Relaxed structures from a DFT study of these cases:
- tetrakis(dimethylamido)hafnium adsorbed on a full inhibitor layer of 1,2,4-triazole (bound by triazole + OH* → C2H2N3* + H2O; 4.2 per nm²) on amorphous HfO2 with 6.7 OH per nm²
- the reaction Hf(NMe2)4 → HfC8H24N4(H)* (in which the surface's O-H bond parts, with what it took from the surface in brackets; Hf(NMe2)4 = tetrakis(dimethylamido)hafnium) at a full inhibitor layer of 1,2,4-triazole (bound by triazole + OH* → C2H2N3* + H2O; 4.2 per nm²) on amorphous HfO2 with 6.7 OH per nm²
- the reaction [C2H2N3]* + Hf(NMe2)4 → NMe2* + [C2H2N3]Hf(NMe2)3* (Hf(NMe2)4 = tetrakis(dimethylamido)hafnium) at a full inhibitor layer of 1,2,4-triazole (bound by triazole + OH* → C2H2N3* + H2O; 4.2 per nm²) on amorphous HfO2 with 6.7 OH per nm²
- the reaction O-H* + Hf(NMe2)4 → O-Hf(NMe2)3* + HNMe2 (Hf(NMe2)4 = tetrakis(dimethylamido)hafnium) at a full inhibitor layer of 1,2,4-triazole (bound by triazole + OH* → C2H2N3* + H2O; 4.2 per nm²) on amorphous HfO2 with 6.7 OH per nm²
- tetrakis(dimethylamido)hafnium adsorbed on a full inhibitor layer of 1,2,4-triazole (bound by triazole + OH* → C2H2N3* + H2O; 4.2 per nm²), less one molecule per cell, on amorphous HfO2 with 6.7 OH per nm²
- the reaction O-H* + Hf(NMe2)4 → O-Hf(NMe2)3* + HNMe2 (Hf(NMe2)4 = tetrakis(dimethylamido)hafnium) at a full inhibitor layer of 1,2,4-triazole (bound by triazole + OH* → C2H2N3* + H2O; 4.2 per nm²), less one molecule per cell, on amorphous HfO2 with 6.7 OH per nm²
- the reaction [C2H2N3]* + Hf(NMe2)4 → NMe2* + [C2H2N3]Hf(NMe2)3* (Hf(NMe2)4 = tetrakis(dimethylamido)hafnium) at a full inhibitor layer of 1,2,4-triazole (bound by triazole + OH* → C2H2N3* + H2O; 4.2 per nm²), less one molecule per cell, on amorphous HfO2 with 6.7 OH per nm²
- the reaction Hf(NMe2)4 → HfC8H24N4(H)* (in which the surface's O-H bond parts, with what it took from the surface in brackets; Hf(NMe2)4 = tetrakis(dimethylamido)hafnium) at a full inhibitor layer of 1,2,4-triazole (bound by triazole + OH* → C2H2N3* + H2O; 4.2 per nm²), less one molecule per cell, on amorphous HfO2 with 6.7 OH per nm²

They can include metastable forms and reference structures, such as a clean host or a free molecule. Learned potentials proposed many of the starting structures, and made any amorphous part.

A slab (C16H36Hf29N18O58), relaxed in r2SCAN+rVV10 with the first 49 atoms held:
157
Lattice="11.0452 0 0 -0.3012 10.8186 0 0 0 32.5" pbc="T T F"
H 3.936 6.808 6
O 4.147 7.473 6.655
H 0.503 1.544 7.021
H 2.618 3.776 7.005
O 1.034 0.885 7.479
O 1.971 3.436 7.627
H 6.892 8.544 7.691
O 1.544 9.102 7.869
O 9.528 8.735 8.066
Hf 3.057 7.979 8.209
H 4.377 10.627 8.22
O 2.018 6.307 8.3
O 4.565 9.685 8.312
O 6.901 8.257 8.61
Hf -0.088 9.996 8.559
O 10.165 4.413 8.75
Hf 2.333 1.742 8.914
O 4.261 1.958 8.916
Hf 1.026 4.792 8.981
H 6.879 6.044 8.958
O 9.872 0.572 9.287
O 6.962 5.309 9.578
O 7.571 2.533 9.751
Hf 8.725 8.243 9.782
O 1.72 0.124 9.932
Hf 5.617 9.168 10.042
O 1.548 3.061 10.13
Hf 8.717 4.309 10.109
O 3.958 7.954 10.117
Hf 5.618 2.347 10.356
O 9.403 6.454 10.389
O 10.53 9.066 10.431
O 5.564 0.263 10.567
Hf 8.797 1.012 10.78
O 7.66 9.826 10.836
O 0.983 5.385 10.872
O 5.046 4.194 10.951
O 6.887 7.56 10.973
O 9.74 2.813 11.216
Hf 6.206 5.764 11.69
O 1.466 8.172 11.661
Hf 0.733 10.249 11.7
Hf -0.152 6.857 11.828
Hf 0.517 3.438 11.92
O 7.726 4.499 11.956
O 4.279 2.079 12.061
O 6.846 1.814 12.203
Hf 3.387 7.977 12.179
O 5.192 9.052 12.168
O 9.986 0.153 12.204
O 1.014 1.47 12.306
O 4.158 6.109 12.346
O 10.317 5.042 12.612
O 2.842 10.195 12.559
Hf 5.118 0.29 12.697
Hf 4.026 3.988 12.69
O 9.348 8.086 12.761
Hf 7.334 8.712 12.782
O 2.164 3.886 13.333
O 6.696 6.867 13.448
Hf 7.459 3.141 13.577
O 6.633 10.461 13.608
O 5.677 4.185 13.675
O 0.429 9.882 13.672
Hf 10.752 1.04 13.912
O 0.373 6.871 13.911
O -0.061 3.113 14.045
O 8.836 1.714 14.154
O 2.967 8.153 14.23
O 8.275 4.787 14.618
Hf 10.295 5.085 14.641
O 4.325 0.336 14.67
Hf 10.12 8.544 14.688
Hf 2.198 10.069 14.728
O 7.887 8.673 14.894
O 1.546 1.139 15.019
O 6.609 1.992 15.133
Hf 7.932 0.216 15.249
H 5.698 4.891 15.217
Hf 1.773 3.154 15.254
Hf 7.498 6.583 15.29
O 9.594 10.466 15.272
Hf 1.879 6.885 15.466
O 1.029 5.021 15.658
O 9.513 6.785 15.652
O 3.699 3.044 15.784
O 3.548 5.92 15.842
O 0.851 8.661 15.775
O 6.036 5.351 16.027
Hf 4.981 1.584 16.161
N 9.975 3.666 16.528
N -0.029 2.778 16.725
H 7.894 3.425 16.716
O 6.144 10.755 16.663
C 8.875 2.987 16.797
N 2.52 10.323 16.982
C 10.445 1.633 17.079
N 9.098 1.693 17.107
H 5.879 9.952 17.119
H 11.017 0.745 17.284
N 7.046 7.348 17.398
N 3.726 0.38 17.525
Hf 4.431 5.455 17.493
N 1.889 6.988 17.698
H 8.596 8.753 17.737
H 0.75 9.518 17.787
C 1.603 10.151 17.942
N 5.843 2.51 18.078
C 7.731 8.235 18.128
N 6.034 6.911 18.22
N 5.933 3.859 18.322
N 3.104 7.16 18.322
H -0.092 7.195 18.385
C 0.963 7.247 18.612
O 3.286 4.376 18.663
H 0.08 4.552 18.697
C 3.287 0.655 18.755
H 6.842 0.868 18.982
C 6.684 1.934 18.954
N 2.151 0.023 19.054
C 6.819 3.979 19.308
H 3.786 1.346 19.414
C 6.204 7.57 19.368
N 7.245 8.408 19.359
C 2.787 7.534 19.569
N 7.306 2.807 19.742
H 9.999 3.637 19.72
C 10.693 4.49 19.697
H 7.112 4.939 19.706
N 1.473 7.587 19.799
H 10.095 5.4 19.867
H 5.562 7.408 20.22
H 3.526 7.767 20.315
Hf 2.679 4.178 20.541
N 0.688 4.359 20.689
H 5.225 2.572 21.297
H 4.648 0.909 21.402
N 3.122 2.376 21.395
H 2.295 0.447 21.648
H 1.125 1.757 21.647
H 5.531 4.663 21.618
C 4.456 1.939 21.746
N 3.617 5.539 21.771
C 2.129 1.481 21.97
C 0.17 4.351 22.044
H 10.492 3.537 22.194
C 4.976 5.37 22.241
H 5.533 6.322 22.232
H 1.901 6.673 22.221
H 10.716 5.3 22.288
C 2.914 6.509 22.589
H 3.424 7.487 22.584
H 4.617 1.942 22.834
H 0.978 4.209 22.773
H 2.163 1.503 23.071
H 5.015 4.996 23.275
H 2.862 6.192 23.641

A slab (C18H43Hf29N19O58), relaxed in r2SCAN+rVV10 with the first 49 atoms held:
167
Lattice="11.0452 0 0 -0.3012 10.8186 0 0 0 32.5" pbc="T T F"
H 3.936 6.808 6
O 4.147 7.473 6.655
H 0.503 1.544 7.021
H 2.618 3.776 7.005
O 1.034 0.885 7.479
O 1.971 3.436 7.627
H 6.892 8.544 7.691
O 1.544 9.102 7.869
O 9.528 8.735 8.066
Hf 3.057 7.979 8.209
H 4.377 10.627 8.22
O 2.018 6.307 8.3
O 4.565 9.685 8.312
O 6.901 8.257 8.61
Hf -0.088 9.996 8.559
O 10.165 4.413 8.75
Hf 2.333 1.742 8.914
O 4.261 1.958 8.916
Hf 1.026 4.792 8.981
H 6.879 6.044 8.958
O 9.872 0.572 9.287
O 6.962 5.309 9.578
O 7.571 2.533 9.751
Hf 8.725 8.243 9.782
O 1.72 0.124 9.932
Hf 5.617 9.168 10.042
O 1.548 3.061 10.13
Hf 8.717 4.309 10.109
O 3.958 7.954 10.117
Hf 5.618 2.347 10.356
O 9.403 6.454 10.389
O 10.53 9.066 10.431
O 5.564 0.263 10.567
Hf 8.797 1.012 10.78
O 7.66 9.826 10.836
O 0.983 5.385 10.872
O 5.046 4.194 10.951
O 6.887 7.56 10.973
O 9.74 2.813 11.216
Hf 6.206 5.764 11.69
O 1.466 8.172 11.661
Hf 0.733 10.249 11.7
Hf -0.152 6.857 11.828
Hf 0.517 3.438 11.92
O 7.726 4.499 11.956
O 4.279 2.079 12.061
O 6.846 1.814 12.203
Hf 3.387 7.977 12.179
O 5.192 9.052 12.168
O 10.012 0.182 12.217
O 1.047 1.481 12.34
O 4.169 6.139 12.359
O 10.323 5.048 12.636
O 2.833 10.225 12.571
Hf 5.111 0.303 12.698
Hf 3.966 3.936 12.739
O 9.362 8.105 12.776
Hf 7.337 8.714 12.795
O 2.062 4.1 13.201
Hf 7.564 3.132 13.528
O 6.732 6.874 13.459
O 5.806 4.382 13.565
O 6.639 10.477 13.614
O 0.439 9.9 13.702
O 0.376 6.9 13.932
Hf 10.806 1.053 13.952
O 0.006 3.112 14.115
O 8.878 1.725 14.161
O 2.937 8.205 14.225
O 3.895 2.922 14.529
H 5.773 4.73 14.523
O 8.353 4.746 14.618
O 4.353 0.3 14.702
Hf 10.363 5.078 14.663
Hf 10.091 8.558 14.713
Hf 2.228 10.103 14.716
O 7.897 8.671 14.906
O 1.616 1.175 15.082
O 6.603 2.113 15.074
Hf 7.907 0.267 15.242
Hf 1.967 3.213 15.194
Hf 7.502 6.505 15.29
O 9.579 10.486 15.298
Hf 1.851 6.939 15.44
O 3.592 6.02 15.592
O 1.113 5.035 15.65
O 9.518 6.777 15.669
O 0.852 8.682 15.857
Hf 4.877 1.821 16.002
O 6.133 5.157 15.963
O 6.379 0.164 16.619
N 10.056 3.708 16.628
N 0.039 2.803 16.805
C 8.936 3.033 16.847
O 3.465 3.346 16.827
H 7.958 3.482 16.751
Hf 4.476 5.134 17.028
N 2.568 10.368 17.039
N 9.138 1.728 17.114
C 10.488 1.653 17.092
H -0.009 0.736 17.236
N 6.846 7.333 17.314
H 5.849 10.308 17.266
N 3.716 0.521 17.478
H 8.16 8.944 17.655
N 1.905 6.765 17.76
N 5.655 6.985 17.902
C 7.242 8.442 17.929
H 0.887 9.479 17.94
C 1.704 10.17 18.024
N 5.808 2.539 18.074
N 2.94 6.143 18.404
H 0.09 7.556 18.49
N 5.602 3.804 18.578
C 3.328 0.849 18.693
C 1.033 7.08 18.713
H 6.984 0.941 18.799
C 5.428 7.931 18.81
C 6.646 1.954 18.934
N 6.392 8.865 18.872
H 1.146 2.389 18.992
H 8.58 10.587 19.04
N 2.248 0.148 19.087
H 3.832 1.604 19.27
H 4.539 7.946 19.421
H 9.992 3.024 19.46
C 6.348 3.877 19.677
H 0.053 4.387 19.725
C 2.619 6.164 19.698
H 9.3 8.185 19.783
N 1.435 6.732 19.945
N 0.914 2.457 19.982
N 7.009 2.745 19.954
H 2.725 3.584 20.015
C 9.194 0.009 20.061
H 9.424 1.082 20.06
C 10.813 3.391 20.073
H 6.405 4.779 20.27
H 3.277 5.77 20.458
N 10.036 10.037 20.484
C 2.1 2.998 20.688
C 9.707 8.643 20.695
H 3.738 10.11 20.704
H 8.028 10.685 20.721
Hf 0.863 0.345 20.99
H 10.591 8.079 20.991
H 2.719 2.191 21.106
H 10.485 3.446 21.11
H 3.446 8.51 21.409
H 1.769 3.613 21.522
H 8.933 8.536 21.469
C 3.336 9.593 21.575
N 1.954 9.935 21.81
H 9.273 1.414 22.342
H 3.969 9.848 22.439
N 0.303 1.307 22.72
H 1.482 8.106 22.753
C 1.437 9.187 22.948
C 9.999 1.648 23.122
H 0.393 9.447 23.15
H 9.899 2.721 23.351
H 2.261 1.367 23.49
C 1.247 1.68 23.752
H 1.26 2.768 23.928
H 2.01 9.393 23.863
H 9.703 1.103 24.032
H 0.995 1.209 24.715

A slab (C18H43Hf29N19O58), relaxed in r2SCAN+rVV10 with the first 49 atoms held:
167
Lattice="11.0452 0 0 -0.3012 10.8186 0 0 0 32.5" pbc="T T F"
H 3.936 6.808 6
O 4.147 7.473 6.655
H 0.503 1.544 7.021
H 2.618 3.776 7.005
O 1.034 0.885 7.479
O 1.971 3.436 7.627
H 6.892 8.544 7.691
O 1.544 9.102 7.869
O 9.528 8.735 8.066
Hf 3.057 7.979 8.209
H 4.377 10.627 8.22
O 2.018 6.307 8.3
O 4.565 9.685 8.312
O 6.901 8.257 8.61
Hf -0.088 9.996 8.559
O 10.165 4.413 8.75
Hf 2.333 1.742 8.914
O 4.261 1.958 8.916
Hf 1.026 4.792 8.981
H 6.879 6.044 8.958
O 9.872 0.572 9.287
O 6.962 5.309 9.578
O 7.571 2.533 9.751
Hf 8.725 8.243 9.782
O 1.72 0.124 9.932
Hf 5.617 9.168 10.042
O 1.548 3.061 10.13
Hf 8.717 4.309 10.109
O 3.958 7.954 10.117
Hf 5.618 2.347 10.356
O 9.403 6.454 10.389
O 10.53 9.066 10.431
O 5.564 0.263 10.567
Hf 8.797 1.012 10.78
O 7.66 9.826 10.836
O 0.983 5.385 10.872
O 5.046 4.194 10.951
O 6.887 7.56 10.973
O 9.74 2.813 11.216
Hf 6.206 5.764 11.69
O 1.466 8.172 11.661
Hf 0.733 10.249 11.7
Hf -0.152 6.857 11.828
Hf 0.517 3.438 11.92
O 7.726 4.499 11.956
O 4.279 2.079 12.061
O 6.846 1.814 12.203
Hf 3.387 7.977 12.179
O 5.192 9.052 12.168
O 10.013 0.182 12.216
O 1.048 1.482 12.342
O 4.169 6.139 12.359
O 10.323 5.046 12.636
O 2.833 10.225 12.571
Hf 5.111 0.303 12.698
Hf 3.966 3.936 12.739
O 9.362 8.106 12.776
Hf 7.337 8.714 12.795
O 2.061 4.099 13.201
Hf 7.565 3.132 13.528
O 6.731 6.874 13.459
O 5.806 4.381 13.565
O 6.641 10.479 13.614
O 0.438 9.899 13.703
O 0.375 6.899 13.932
Hf 10.806 1.053 13.952
O 0.006 3.111 14.119
O 8.878 1.726 14.161
O 2.937 8.204 14.224
O 3.894 2.921 14.528
H 5.771 4.731 14.52
O 8.353 4.746 14.619
O 4.353 0.299 14.701
Hf 10.363 5.077 14.663
Hf 10.09 8.558 14.712
Hf 2.227 10.102 14.716
O 7.897 8.67 14.906
O 1.616 1.173 15.084
O 6.604 2.113 15.075
Hf 7.908 0.268 15.243
Hf 1.968 3.212 15.194
Hf 7.502 6.506 15.29
O 9.578 10.487 15.298
Hf 1.852 6.937 15.438
O 1.113 5.034 15.649
O 3.593 6.018 15.591
O 9.518 6.777 15.669
O 0.852 8.681 15.856
Hf 4.876 1.821 16.001
O 6.135 5.159 15.968
O 6.378 0.161 16.617
N 10.058 3.712 16.638
N 0.041 2.805 16.814
O 3.466 3.345 16.826
H 7.96 3.486 16.758
C 8.937 3.037 16.853
Hf 4.477 5.135 17.029
N 2.572 10.358 17.04
N 9.138 1.731 17.117
C 10.489 1.655 17.096
H -0.009 0.737 17.237
H 5.831 10.283 17.233
N 6.842 7.339 17.312
N 3.716 0.517 17.476
H 8.154 8.951 17.656
N 1.902 6.761 17.752
N 5.658 6.981 17.908
C 7.24 8.444 17.933
H 0.901 9.458 17.948
C 1.713 10.155 18.028
N 5.804 2.539 18.073
N 2.938 6.147 18.403
H 0.065 7.514 18.464
N 5.585 3.798 18.585
C 3.33 0.843 18.692
C 1.014 7.054 18.697
H 6.96 0.933 18.811
C 5.438 7.917 18.829
C 6.619 1.944 18.949
N 6.398 8.854 18.89
H 1.153 2.378 19.005
H 8.588 10.588 19.044
N 2.255 0.135 19.09
H 3.831 1.601 19.267
H 10.007 3.019 19.477
H 4.559 7.918 19.452
C 6.296 3.857 19.708
C 2.603 6.155 19.693
H 0.066 4.375 19.777
H 9.298 8.178 19.791
N 1.407 6.703 19.931
N 0.926 2.44 19.998
N 6.949 2.721 19.99
H 2.723 3.587 20.028
C 9.201 0.007 20.067
H 9.436 1.078 20.07
C 10.825 3.372 20.102
H 6.335 4.751 20.314
H 3.257 5.763 20.458
N 10.038 10.028 20.494
C 2.115 2.982 20.7
C 9.7 8.636 20.705
H 3.73 10.044 20.671
H 8.031 10.684 20.723
Hf 0.874 0.323 20.997
H 10.579 8.068 21.008
H 2.751 2.177 21.095
H 10.492 3.404 21.139
H 3.433 8.456 21.401
H 1.787 3.579 21.548
H 8.919 8.534 21.472
C 3.337 9.542 21.555
N 1.962 9.9 21.808
H 9.28 1.323 22.394
H 3.988 9.801 22.405
N 0.319 1.274 22.733
H 1.491 8.082 22.772
C 1.459 9.164 22.96
C 10.014 1.587 23.157
H 0.422 9.435 23.181
H 9.89 2.66 23.373
H 2.287 1.376 23.473
C 1.271 1.668 23.75
H 1.266 2.757 23.926
H 2.053 9.372 23.863
H 9.75 1.047 24.079
H 1.043 1.193 24.717

A slab (C18H43Hf29N19O58), relaxed in r2SCAN+rVV10 with the first 49 atoms held:
167
Lattice="11.0452 0 0 -0.3012 10.8186 0 0 0 32.5" pbc="T T F"
H 3.936 6.808 6
O 4.147 7.473 6.655
H 0.503 1.544 7.021
H 2.618 3.776 7.005
O 1.034 0.885 7.479
O 1.971 3.436 7.627
H 6.892 8.544 7.691
O 1.544 9.102 7.869
O 9.528 8.735 8.066
Hf 3.057 7.979 8.209
H 4.377 10.627 8.22
O 2.018 6.307 8.3
O 4.565 9.685 8.312
O 6.901 8.257 8.61
Hf -0.088 9.996 8.559
O 10.165 4.413 8.75
Hf 2.333 1.742 8.914
O 4.261 1.958 8.916
Hf 1.026 4.792 8.981
H 6.879 6.044 8.958
O 9.872 0.572 9.287
O 6.962 5.309 9.578
O 7.571 2.533 9.751
Hf 8.725 8.243 9.782
O 1.72 0.124 9.932
Hf 5.617 9.168 10.042
O 1.548 3.061 10.13
Hf 8.717 4.309 10.109
O 3.958 7.954 10.117
Hf 5.618 2.347 10.356
O 9.403 6.454 10.389
O 10.53 9.066 10.431
O 5.564 0.263 10.567
Hf 8.797 1.012 10.78
O 7.66 9.826 10.836
O 0.983 5.385 10.872
O 5.046 4.194 10.951
O 6.887 7.56 10.973
O 9.74 2.813 11.216
Hf 6.206 5.764 11.69
O 1.466 8.172 11.661
Hf 0.733 10.249 11.7
Hf -0.152 6.857 11.828
Hf 0.517 3.438 11.92
O 7.726 4.499 11.956
O 4.279 2.079 12.061
O 6.846 1.814 12.203
Hf 3.387 7.977 12.179
O 5.192 9.052 12.168
O 9.988 0.187 12.214
O 1.031 1.486 12.349
O 4.155 6.12 12.378
O 2.828 10.204 12.541
O 10.324 5.046 12.622
Hf 5.152 0.282 12.681
Hf 3.979 3.937 12.739
O 9.349 8.101 12.788
Hf 7.323 8.735 12.813
O 2.064 4.04 13.175
O 6.718 6.881 13.466
Hf 7.57 3.096 13.581
O 5.817 4.352 13.56
O 0.444 9.888 13.683
O 6.61 10.45 13.664
Hf 10.75 1.043 13.94
O 0.376 6.924 13.915
O -0.037 3.121 14.147
O 2.959 8.227 14.228
O 8.856 1.713 14.311
H 5.79 4.722 14.511
O 4.272 0.374 14.607
O 8.356 4.745 14.629
Hf 10.355 5.118 14.635
O 3.88 3.101 14.696
Hf 10.096 8.549 14.706
Hf 2.192 10.113 14.717
O 7.89 8.651 14.955
O 1.539 1.175 15.103
Hf 1.849 3.196 15.141
O 6.591 2.122 15.153
O 9.61 10.454 15.183
Hf 7.513 6.522 15.289
Hf 7.945 0.165 15.432
Hf 1.869 6.979 15.427
O 1.164 5.078 15.535
O 3.64 6.104 15.654
O 9.533 6.771 15.684
O 0.866 8.691 15.845
Hf 4.842 1.756 15.933
O 6.135 5.176 15.915
O 6.145 0.076 16.515
N 10.22 4.002 16.703
O 3.173 3.337 16.932
N 0.21 3.167 17.037
Hf 4.513 5.127 16.983
H 5.497 10.138 16.992
N 2.63 10.381 17.028
H 10.825 0.28 17.089
N 6.945 7.1 17.445
N 8.723 0.164 17.485
N 3.685 0.607 17.49
H 7.673 2.193 17.674
N 1.89 6.7 17.721
N 5.703 2.956 17.841
H 2.81 3.158 17.808
C 9.481 4.146 17.775
H 8.603 4.771 17.808
C 9.82 10.731 17.828
N 5.756 6.704 18.014
H 1.242 9.155 18.023
H 10.026 9.649 17.95
C 1.954 9.951 18.099
H 8.535 8.252 18.204
C 6.942 2.747 18.251
C 0.02 2.853 18.306
N 2.89 5.994 18.336
H -0.033 7.257 18.395
C 7.572 7.799 18.385
H 6.948 0.172 18.65
C 0.906 6.767 18.614
C 8.031 0.114 18.753
H 10.376 0.361 18.799
C 3.422 0.712 18.792
N 9.953 3.434 18.826
N 5.083 3.711 18.836
H 0.657 2.188 18.87
C 5.77 7.215 19.247
N 2.231 10.629 19.219
H 7.962 10.038 19.34
H 8.348 0.948 19.416
H 3.893 1.456 19.418
N 7.173 3.284 19.46
N 6.884 7.891 19.533
C 2.428 5.704 19.553
C 6.005 3.878 19.767
N 1.197 6.167 19.774
H 4.942 7.088 19.929
H 3.006 5.139 20.27
H 6.234 1.189 20.601
H 5.846 4.443 20.673
H 10.242 5.786 20.755
Hf 9.003 3.086 20.907
H 1.764 2.789 20.95
H 0.797 0.504 21.051
H 8.89 6.86 21.163
N 10.81 2.312 21.477
H 0.766 4.164 21.458
C 9.493 6.012 21.516
H 10.159 0.315 21.575
C 6.603 1.004 21.609
C 0.962 3.104 21.644
C 0.024 0.904 21.722
H 6.548 10.753 21.678
N 8.654 4.86 21.798
N 7.743 1.839 21.91
H 5.779 1.192 22.313
H 10.042 6.34 22.411
H 7.015 6.002 22.471
H 1.371 3.01 22.662
H 0.368 0.736 22.755
C 7.655 5.169 22.8
H 7.024 4.3 22.999
C 8.155 1.651 23.296
H 8.427 0.606 23.5
H 9.025 2.27 23.536
H 8.117 5.48 23.748
H 7.347 1.926 23.989

A slab (C16H42Hf29N16O59), relaxed in r2SCAN+rVV10 with the first 49 atoms held:
162
Lattice="11.0452 0 0 -0.3012 10.8186 0 0 0 32.5" pbc="T T F"
H 3.936 6.808 6
O 4.147 7.473 6.655
H 0.503 1.544 7.021
H 2.618 3.776 7.005
O 1.034 0.885 7.479
O 1.971 3.436 7.627
H 6.892 8.544 7.691
O 1.544 9.102 7.869
O 9.528 8.735 8.066
Hf 3.057 7.979 8.209
H 4.377 10.627 8.22
O 2.018 6.307 8.3
O 4.565 9.685 8.312
O 6.901 8.257 8.61
Hf -0.088 9.996 8.559
O 10.165 4.413 8.75
Hf 2.333 1.742 8.914
O 4.261 1.958 8.916
Hf 1.026 4.792 8.981
H 6.879 6.044 8.958
O 9.872 0.572 9.287
O 6.962 5.309 9.578
O 7.571 2.533 9.751
Hf 8.725 8.243 9.782
O 1.72 0.124 9.932
Hf 5.617 9.168 10.042
O 1.548 3.061 10.13
Hf 8.717 4.309 10.109
O 3.958 7.954 10.117
Hf 5.618 2.347 10.356
O 9.403 6.454 10.389
O 10.53 9.066 10.431
O 5.564 0.263 10.567
Hf 8.797 1.012 10.78
O 7.66 9.826 10.836
O 0.983 5.385 10.872
O 5.046 4.194 10.951
O 6.887 7.56 10.973
O 9.74 2.813 11.216
Hf 6.206 5.764 11.69
O 1.466 8.172 11.661
Hf 0.733 10.249 11.7
Hf -0.152 6.857 11.828
Hf 0.517 3.438 11.92
O 7.726 4.499 11.956
O 4.279 2.079 12.061
O 6.846 1.814 12.203
Hf 3.387 7.977 12.179
O 5.192 9.052 12.168
O 10.002 0.168 12.215
O 1.04 1.471 12.326
O 4.168 6.121 12.362
O 10.316 5.049 12.619
O 2.836 10.202 12.562
Hf 5.125 0.288 12.686
Hf 3.995 3.939 12.777
O 9.359 8.101 12.787
Hf 7.344 8.721 12.793
O 2.084 4.051 13.193
Hf 7.582 3.126 13.522
O 6.724 6.891 13.456
O 5.825 4.365 13.579
O 6.636 10.471 13.626
O 0.44 9.883 13.697
Hf 10.794 1.033 13.937
O 0.377 6.904 13.922
O -0.027 3.109 14.063
O 8.876 1.704 14.17
O 2.972 8.172 14.235
H 5.826 4.74 14.54
O 8.321 4.768 14.601
Hf 10.318 5.102 14.644
O 4.358 0.282 14.666
Hf 10.109 8.559 14.722
Hf 2.224 10.077 14.728
O 3.904 3.051 14.762
O 7.897 8.696 14.921
O 1.608 1.157 15.041
O 6.599 2.061 15.026
Hf 1.847 3.2 15.163
Hf 7.922 0.246 15.267
Hf 7.502 6.559 15.295
O 9.596 10.482 15.297
Hf 1.871 6.9 15.427
O 3.563 5.832 15.514
O 1.047 5.039 15.617
O 9.517 6.787 15.666
O 0.88 8.655 15.839
O 6.148 5.219 15.915
Hf 4.91 1.743 15.978
N 10.013 3.696 16.541
O 6.439 0.263 16.714
N 0.005 2.806 16.717
H 7.936 3.46 16.681
C 8.911 3.015 16.81
O 2.961 3.371 16.992
Hf 4.494 5.053 16.961
N 2.641 10.335 16.998
N 9.131 1.723 17.117
C 10.482 1.661 17.063
H 0.006 0.761 17.224
N 6.762 7.312 17.316
N 3.787 0.484 17.472
H 5.973 10.513 17.479
O 5.391 3.134 17.58
N 1.956 6.681 17.712
H 7.978 8.982 17.749
H 6.326 3.14 17.812
H 2.464 3.267 17.814
N 5.543 6.913 17.835
C 7.058 8.447 17.938
H 1.154 9.209 17.981
C 1.931 9.941 18.052
N 2.928 5.94 18.342
H 0.081 7.376 18.413
C 0.998 6.844 18.628
H 9.98 9.569 18.59
C 5.206 7.872 18.704
C 3.548 0.595 18.771
N 6.118 8.849 18.801
N 2.278 10.579 19.177
H 10.787 0.277 19.327
H 4.286 7.856 19.269
H 4.07 1.287 19.412
H 1.067 1.951 19.485
C 2.48 5.743 19.584
C 10.044 10.123 19.555
N 1.28 6.282 19.806
H 2.436 3.003 19.89
H 9.005 10.311 19.873
C 1.558 2.466 20.315
H 3.052 5.207 20.327
H 9.839 7.554 20.294
N -0.241 9.428 20.556
H 0.874 3.253 20.669
C 10.071 8.295 21.077
H 5.168 9.518 21.32
N 1.937 1.557 21.359
Hf 1.414 10.306 21.449
H 9.112 8.608 21.517
H 4.588 0.177 21.73
H 3.947 7.305 21.652
H 10.648 7.779 21.844
N 3.124 9.247 21.842
C 4.392 9.934 21.981
H 3.397 2.821 22.24
H 2.249 7.367 22.156
C 3.214 7.869 22.256
C 2.468 2.281 22.497
H 10.165 0.042 22.742
H 1.758 3.03 22.88
H 4.775 9.879 23.012
H 2.703 1.597 23.316
H 3.541 7.775 23.304
N 0.704 10.175 23.375
C 10.402 10.623 23.665
H 9.822 9.854 24.2
H 10.697 0.708 24.296
H 2.428 9.545 24.381
C 1.407 9.863 24.597
H 0.91 9.058 25.162
H 1.46 10.732 25.274
